Relaxed point defects in AlBeAsTe (Pca21)

Each is one defect in a periodic cell, named by the atoms that it adds and removes. Nearby atoms may have rearranged, and its site needn't be the most stable one. Unless it was free, the lattice is the bulk crystal's, which may come from another functional.

Ge in place of one As atom (Al24As23Be24GeTe24, charge -1), relaxed in r2SCAN:
96
Lattice="-6.9175 -7.9954 -6.5898 -6.9175 7.9954 -6.5898 13.8349 0 -6.5898" pbc="T T T"
Ge 0.477 1.132 -17.25
Be 2.931 -2.905 -16.581
Al -0.644 -0.841 -16.437
Al -4.104 0.906 -16.434
Al 2.735 0.904 -16.432
Te 2.824 -3.031 -14.107
Te -0.637 3.062 -14.09
Te 2.83 4.959 -14.102
As -7.438 -1.064 -13.972
As -0.527 -1.07 -13.974
As -3.975 1.076 -13.98
As 2.946 1.074 -13.973
Be 3.972 -5.057 -13.281
Be 0.504 -2.908 -13.27
Be -2.948 2.93 -13.268
Be 3.961 2.925 -13.274
Be 0.506 5.073 -13.269
Al -9.729 -0.885 -13.12
Al -2.801 -0.893 -13.125
Al 4.106 -0.891 -13.127
Al -6.262 0.908 -13.133
Al 0.651 0.906 -13.146
Te -2.833 -4.945 -10.81
Te 4.068 -4.929 -10.812
Te -6.295 -3.038 -10.808
Te 0.611 -3.03 -10.804
Te 7.534 -3.016 -10.806
Te -9.748 3.042 -10.802
Te -2.842 3.05 -10.799
Te 4.081 3.057 -10.807
Te 0.611 4.959 -10.801
Te 7.527 4.964 -10.805
As 0.518 -6.92 -10.68
As -9.862 -1.055 -10.677
As -2.957 -1.06 -10.677
As 3.97 -1.064 -10.678
As -6.413 1.073 -10.685
As 0.508 1.075 -10.688
As 7.427 1.083 -10.681
As 3.966 6.917 -10.676
Be -0.512 -5.067 -9.98
Be 6.387 -5.035 -9.971
Be -3.977 -2.921 -9.978
Be 2.933 -2.919 -9.988
Be 9.861 -2.928 -9.987
Be -7.442 2.934 -9.988
Be -0.518 2.927 -9.982
Be 6.41 2.944 -9.988
Be -3.979 5.083 -9.979
Be 2.931 5.08 -9.983
Al -7.588 -0.898 -9.833
Al -0.668 -0.889 -9.833
Al 6.262 -0.889 -9.834
Al -4.131 0.91 -9.829
Al 2.797 0.912 -9.842
Al 9.717 0.91 -9.832
Al -0.66 7.107 -9.828
Te -7.546 -4.95 -7.524
Te -0.631 -4.942 -7.513
Te -4.088 -3.044 -7.51
Te 2.833 -3.037 -7.516
Te -7.551 3.058 -7.516
Te -0.634 3.051 -7.513
Te 6.289 3.06 -7.514
Te -4.087 4.963 -7.511
Te 2.832 4.961 -7.514
As -3.987 -6.922 -7.393
As -7.438 -1.065 -7.384
As -0.523 -1.064 -7.385
As 6.402 -1.062 -7.382
As -3.985 1.076 -7.382
As 2.934 1.076 -7.39
As 9.861 1.076 -7.384
As -7.434 6.935 -7.394
Be -2.955 -5.079 -6.674
Be -6.42 -2.927 -6.685
Be 0.512 -2.918 -6.685
Be -2.958 2.932 -6.682
Be 3.966 2.93 -6.688
Be -6.415 5.083 -6.679
Be 0.512 5.077 -6.684
Al -6.268 -7.092 -6.474
Al -2.814 -0.899 -6.539
Al 4.112 -0.893 -6.543
Al 11.038 -0.898 -6.53
Al -6.276 0.912 -6.54
Al 0.648 0.908 -6.536
Al 7.572 0.913 -6.539
Te 0.62 -3.033 -4.219
Te -2.842 3.054 -4.218
As -2.951 -1.064 -4.093
As 3.973 -1.063 -4.096
As 0.512 1.075 -4.09
Be -0.521 2.933 -3.387
Al -0.666 -0.896 -3.239
Al 2.803 0.908 -3.24

Ge in place of one As atom (Al24As23Be24GeTe24, charge +1), loosely relaxed in r2SCAN:
96
Lattice="-6.9175 -7.9954 -6.5898 -6.9175 7.9954 -6.5898 13.8349 0 -6.5898" pbc="T T T"
Ge 0.573 1.122 -17.312
Be 2.946 -2.942 -16.557
Al -4.157 0.887 -16.399
Al 2.816 0.851 -16.394
Al -0.723 -0.871 -16.34
Te 2.848 -3.047 -14.094
Te -0.634 3.031 -14.072
Te 2.853 4.936 -14.088
As -7.419 -1.077 -13.97
As -3.974 1.066 -13.961
As -0.519 -1.074 -13.932
As 2.984 1.056 -13.949
Be 3.994 -5.073 -13.279
Be 0.546 -2.926 -13.256
Be 4.01 2.921 -13.255
Be 0.545 5.073 -13.259
Be -2.941 2.918 -13.245
Al -9.704 -0.908 -13.125
Al -2.809 -0.897 -13.091
Al 4.145 -0.911 -13.103
Al -6.26 0.895 -13.113
Al 0.697 0.899 -13.103
Te -2.826 -4.961 -10.808
Te 4.022 -4.95 -10.808
Te 7.541 -3.155 -10.808
Te -6.272 -3.067 -10.813
Te 0.613 -3.045 -10.798
Te -9.724 3.017 -10.802
Te -2.824 3.034 -10.788
Te 4.094 3.046 -10.793
Te 0.632 4.946 -10.799
Te 7.549 5.005 -10.797
As 0.496 -6.938 -10.68
As -9.82 -1.104 -10.675
As -2.945 -1.076 -10.657
As 3.979 -1.089 -10.665
As -6.392 1.053 -10.664
As 0.528 1.065 -10.665
As 7.451 1.053 -10.679
As 3.959 6.93 -10.68
Be -0.522 -5.082 -9.972
Be 9.857 -2.985 -9.966
Be -3.966 -2.945 -9.974
Be -7.423 2.904 -9.972
Be -0.509 2.911 -9.962
Be -3.973 5.053 -9.972
Be 6.225 -5.145 -9.905
Be 2.901 -2.922 -9.949
Be 6.377 2.906 -9.944
Be 2.927 5.05 -9.947
Al -7.544 -0.936 -9.822
Al -0.663 -0.902 -9.818
Al 6.253 -0.939 -9.816
Al -4.11 0.892 -9.818
Al 2.806 0.891 -9.81
Al 9.735 0.877 -9.822
Al -0.669 7.08 -9.821
Te -7.543 -4.95 -7.549
Te -0.608 -4.959 -7.507
Te -4.067 -3.066 -7.505
Te 2.838 -3.053 -7.497
Te -7.52 3.044 -7.497
Te -0.612 3.039 -7.503
Te 6.302 3.044 -7.501
Te -4.066 4.943 -7.505
Te 2.848 4.948 -7.5
As -3.933 -6.937 -7.42
As -7.408 -1.083 -7.366
As -0.502 -1.075 -7.377
As 6.412 -1.082 -7.381
As -3.951 1.055 -7.378
As 2.957 1.063 -7.374
As 9.874 1.059 -7.378
As -7.414 6.922 -7.391
Be -2.919 -5.088 -6.684
Be -6.379 -2.953 -6.685
Be 0.519 -2.933 -6.681
Be -2.933 2.916 -6.688
Be 3.985 2.921 -6.674
Be -6.371 5.084 -6.675
Be 0.525 5.068 -6.684
Al -6.212 -7.066 -6.564
Al -2.791 -0.923 -6.537
Al 4.123 -0.912 -6.529
Al 11.062 -0.903 -6.533
Al -6.232 0.897 -6.539
Al 0.665 0.895 -6.529
Al 7.59 0.894 -6.53
Te 0.631 -3.065 -4.217
Te -2.84 3.028 -4.226
As -2.955 -1.108 -4.09
As 3.973 -1.092 -4.093
As 0.513 1.051 -4.086
Be -0.518 2.916 -3.411
Al 2.813 0.887 -3.258
Al -0.658 -0.931 -3.248

Ge in place of one As atom (Al24As23Be24GeTe24, atomic moments summing to 0.6 μB), loosely relaxed in r2SCAN:
96
Lattice="-6.9175 -7.9954 -6.5898 -6.9175 7.9954 -6.5898 13.8349 0 -6.5898" pbc="T T T"
Ge 0.557 1.086 -17.293
Be 2.94 -2.913 -16.566
Al -0.72 -0.841 -16.374
Al -4.145 0.889 -16.411
Al 2.814 0.903 -16.397
Te 2.836 -3.042 -14.097
Te -0.637 3.038 -14.076
Te 2.841 4.942 -14.092
As -7.431 -1.071 -13.969
As -3.979 1.066 -13.965
As -0.527 -1.071 -13.942
As 2.976 1.067 -13.943
Be 3.976 -5.072 -13.281
Be 0.52 -2.924 -13.262
Be -2.952 2.916 -13.25
Be 3.992 2.923 -13.255
Be 0.523 5.069 -13.263
Al -9.718 -0.899 -13.12
Al -2.809 -0.901 -13.102
Al 4.131 -0.909 -13.111
Al -6.264 0.898 -13.119
Al 0.679 0.893 -13.119
Te -2.833 -4.954 -10.808
Te 4.042 -4.959 -10.806
Te -6.282 -3.052 -10.809
Te 7.541 -3.113 -10.802
Te 0.614 -3.044 -10.797
Te -9.716 3.04 -10.8
Te -2.837 3.036 -10.789
Te 4.085 3.047 -10.789
Te 0.614 4.943 -10.797
Te 7.532 4.997 -10.794
As 0.497 -6.93 -10.681
As -9.835 -1.075 -10.67
As -2.947 -1.073 -10.661
As 3.98 -1.082 -10.667
As -6.398 1.064 -10.671
As 0.523 1.064 -10.672
As 7.437 1.064 -10.677
As 3.941 6.915 -10.676
Be -0.521 -5.075 -9.974
Be 9.867 -2.953 -9.973
Be -3.97 -2.935 -9.971
Be 2.924 -2.922 -9.964
Be -7.415 2.926 -9.975
Be -0.514 2.913 -9.97
Be 6.393 2.928 -9.96
Be -3.968 5.072 -9.974
Be 2.924 5.059 -9.96
Be 6.286 -5.1 -9.918
Al -7.558 -0.916 -9.824
Al -0.659 -0.9 -9.824
Al 6.263 -0.923 -9.826
Al -4.117 0.896 -9.821
Al 2.808 0.896 -9.819
Al 9.725 0.897 -9.828
Al -0.666 7.09 -9.825
Te -0.616 -4.953 -7.509
Te -7.548 -4.949 -7.538
Te -4.079 -3.055 -7.504
Te 2.836 -3.051 -7.505
Te -7.525 3.047 -7.5
Te -0.62 3.043 -7.506
Te 6.297 3.045 -7.504
Te -4.078 4.949 -7.507
Te 2.836 4.951 -7.499
As -3.954 -6.929 -7.41
As -7.418 -1.079 -7.371
As -0.512 -1.071 -7.381
As 6.408 -1.075 -7.382
As -3.964 1.064 -7.378
As 2.948 1.065 -7.374
As 9.864 1.065 -7.381
As -7.428 6.926 -7.397
Be -2.935 -5.083 -6.68
Be -6.402 -2.946 -6.681
Be 0.515 -2.927 -6.68
Be -2.946 2.922 -6.682
Be 3.974 2.923 -6.678
Be -6.397 5.086 -6.674
Be 0.513 5.072 -6.681
Al -6.241 -7.084 -6.545
Al -2.801 -0.913 -6.536
Al 4.119 -0.911 -6.537
Al 11.044 -0.905 -6.534
Al -6.25 0.899 -6.536
Al 0.657 0.9 -6.532
Al 7.579 0.899 -6.536
Te 0.638 -3.046 -4.216
Te -2.845 3.045 -4.219
As -2.955 -1.082 -4.091
As 3.975 -1.074 -4.095
As 0.513 1.064 -4.09
Be -0.518 2.925 -3.402
Al 2.808 0.899 -3.251
Al -0.662 -0.911 -3.25
